Relaxed surfaces of TiPd2Al3 (P4/mmm)

Miller indices refer to the conventional cell with roughly a = 3.0 Å, c = 10.1 Å. A slab's termination, or an adsorbate's site, needn't be the most stable one. Unless it was free, the lattice is the bulk crystal's, which may come from another functional.

A (110) slab (12 Al, 8 Pd and 4 Ti atoms), relaxed in r2SCAN:
24
Lattice="4.2266 0 0 0 9.9833 0 0 0 21.0399" pbc="T T F"
Al 0 4.992 7.206
Al 0 1.941 7.413
Pd 2.113 3.463 7.367
Pd 2.113 6.521 7.367
Al 0 8.042 7.413
Ti 2.113 0 7.559
Al 2.113 4.992 9.359
Ti 0 0 9.489
Al 2.113 1.929 9.45
Pd 0 3.499 9.521
Pd 0 6.484 9.521
Al 2.113 8.055 9.45
Pd 2.113 3.499 11.519
Pd 2.113 6.484 11.519
Ti 2.113 0 11.551
Al 0 1.929 11.59
Al 0 8.055 11.59
Al 0 4.992 11.681
Ti 0 0 13.481
Al 2.113 1.941 13.627
Al 2.113 8.042 13.627
Pd 0 3.463 13.673
Pd 0 6.521 13.673
Al 2.113 4.992 13.834

A (110) slab with Cl added as an adsorbate (24 Al, 1 Cl, 16 Pd and 8 Ti atoms), relaxed in r2SCAN with the first 24 atoms held:
49
Lattice="8.4531 0 0 0 9.9833 0 0 0 21.0399" pbc="T T F"
Al 0 4.992 5.956
Al 4.227 4.992 5.956
Pd 2.113 3.463 6.117
Pd 6.34 3.463 6.117
Pd 2.113 6.521 6.117
Pd 6.34 6.521 6.117
Al 0 1.941 6.163
Al 4.227 1.941 6.163
Al 0 8.042 6.163
Al 4.227 8.042 6.163
Ti 2.113 0 6.309
Ti 6.34 0 6.309
Al 2.113 4.992 8.109
Al 6.34 4.992 8.109
Ti 0 0 8.239
Ti 4.227 0 8.239
Al 2.113 1.929 8.2
Al 6.34 1.929 8.2
Al 2.113 8.055 8.2
Al 6.34 8.055 8.2
Pd 0 3.499 8.271
Pd 4.227 3.499 8.271
Pd 0 6.484 8.271
Pd 4.227 6.484 8.271
Ti 2.107 0 10.311
Al 4.239 1.916 10.312
Pd 2.108 3.49 10.294
Pd 6.328 3.515 10.263
Pd 2.119 6.478 10.26
Pd 6.344 6.488 10.273
Al 4.233 8.047 10.314
Al 0.006 8.067 10.343
Ti 6.332 9.969 10.282
Al 8.448 1.912 10.365
Al 0.002 5.017 10.391
Al 4.224 4.997 10.416
Ti 4.268 9.954 12.194
Al 6.314 1.932 12.304
Al 2.132 8.026 12.343
Ti 0.046 9.972 12.332
Al 2.146 1.921 12.379
Pd 4.22 3.455 12.409
Pd 8.435 3.553 12.358
Pd 0.012 6.54 12.409
Pd 4.244 6.53 12.414
Al 6.367 8.048 12.375
Al 2.128 5.018 12.578
Al 6.33 5.009 12.589
Cl 0.989 1.06 14.309

A (110) slab with Cl added as an adsorbate (24 Al, 1 Cl, 16 Pd and 8 Ti atoms), relaxed in r2SCAN with the first 24 atoms held:
49
Lattice="8.4531 0 0 0 9.9833 0 0 0 21.0399" pbc="T T F"
Al 0 4.992 5.956
Al 4.227 4.992 5.956
Pd 2.113 3.463 6.117
Pd 6.34 3.463 6.117
Pd 2.113 6.521 6.117
Pd 6.34 6.521 6.117
Al 0 1.941 6.163
Al 4.227 1.941 6.163
Al 0 8.042 6.163
Al 4.227 8.042 6.163
Ti 2.113 0 6.309
Ti 6.34 0 6.309
Al 2.113 4.992 8.109
Al 6.34 4.992 8.109
Ti 0 0 8.239
Ti 4.227 0 8.239
Al 2.113 1.929 8.2
Al 6.34 1.929 8.2
Al 2.113 8.055 8.2
Al 6.34 8.055 8.2
Pd 0 3.499 8.271
Pd 4.227 3.499 8.271
Pd 0 6.484 8.271
Pd 4.227 6.484 8.271
Ti 6.33 -0.001 10.303
Al 4.228 1.925 10.313
Pd 2.118 3.508 10.261
Pd 6.338 3.507 10.263
Pd 2.117 6.476 10.261
Pd 6.338 6.477 10.263
Al 4.227 8.058 10.314
Ti 2.126 9.982 10.302
Al 0.001 1.912 10.363
Al 0.001 4.993 10.392
Al 4.227 4.992 10.423
Al 0.001 8.072 10.363
Ti 4.223 0 12.195
Al 2.123 1.958 12.327
Al 6.332 1.952 12.328
Al 2.122 8.025 12.33
Al 6.332 8.029 12.33
Pd 0.001 3.502 12.385
Pd 4.229 3.461 12.416
Pd 0.002 6.485 12.388
Pd 4.228 6.523 12.417
Ti 0.005 9.982 12.407
Al 2.124 4.992 12.6
Al 6.334 4.992 12.599
Cl 8.448 0.016 14.66

A (110) slab with Cl added as an adsorbate (24 Al, 1 Cl, 16 Pd and 8 Ti atoms), relaxed in r2SCAN with the first 24 atoms held:
49
Lattice="8.4531 0 0 0 9.9833 0 0 0 21.0399" pbc="T T F"
Al 0 4.992 5.956
Al 4.227 4.992 5.956
Pd 2.113 3.463 6.117
Pd 6.34 3.463 6.117
Pd 2.113 6.521 6.117
Pd 6.34 6.521 6.117
Al 0 1.941 6.163
Al 4.227 1.941 6.163
Al 0 8.042 6.163
Al 4.227 8.042 6.163
Ti 2.113 0 6.309
Ti 6.34 0 6.309
Al 2.113 4.992 8.109
Al 6.34 4.992 8.109
Ti 0 0 8.239
Ti 4.227 0 8.239
Al 2.113 1.929 8.2
Al 6.34 1.929 8.2
Al 2.113 8.055 8.2
Al 6.34 8.055 8.2
Pd 0 3.499 8.271
Pd 4.227 3.499 8.271
Pd 0 6.484 8.271
Pd 4.227 6.484 8.271
Pd 2.113 6.466 10.245
Ti 6.34 0.009 10.311
Pd 2.113 3.533 10.252
Pd 6.34 3.488 10.273
Pd 6.34 6.497 10.283
Al 4.234 8.065 10.345
Al 8.445 8.065 10.345
Ti 2.113 9.97 10.269
Al -0.001 1.914 10.359
Al 4.227 1.914 10.359
Al 4.238 5.006 10.407
Al 8.442 5.006 10.407
Al 2.113 2.032 12.32
Al 2.113 7.967 12.295
Ti 0.121 9.981 12.294
Ti 4.106 9.981 12.294
Al 6.34 1.9 12.367
Pd 4.24 3.494 12.395
Pd 8.44 3.494 12.395
Pd 4.241 6.517 12.419
Pd 8.438 6.517 12.419
Al 6.34 8.096 12.375
Al 2.113 5.012 12.592
Al 6.34 5.004 12.6
Cl 2.113 0.668 14.202
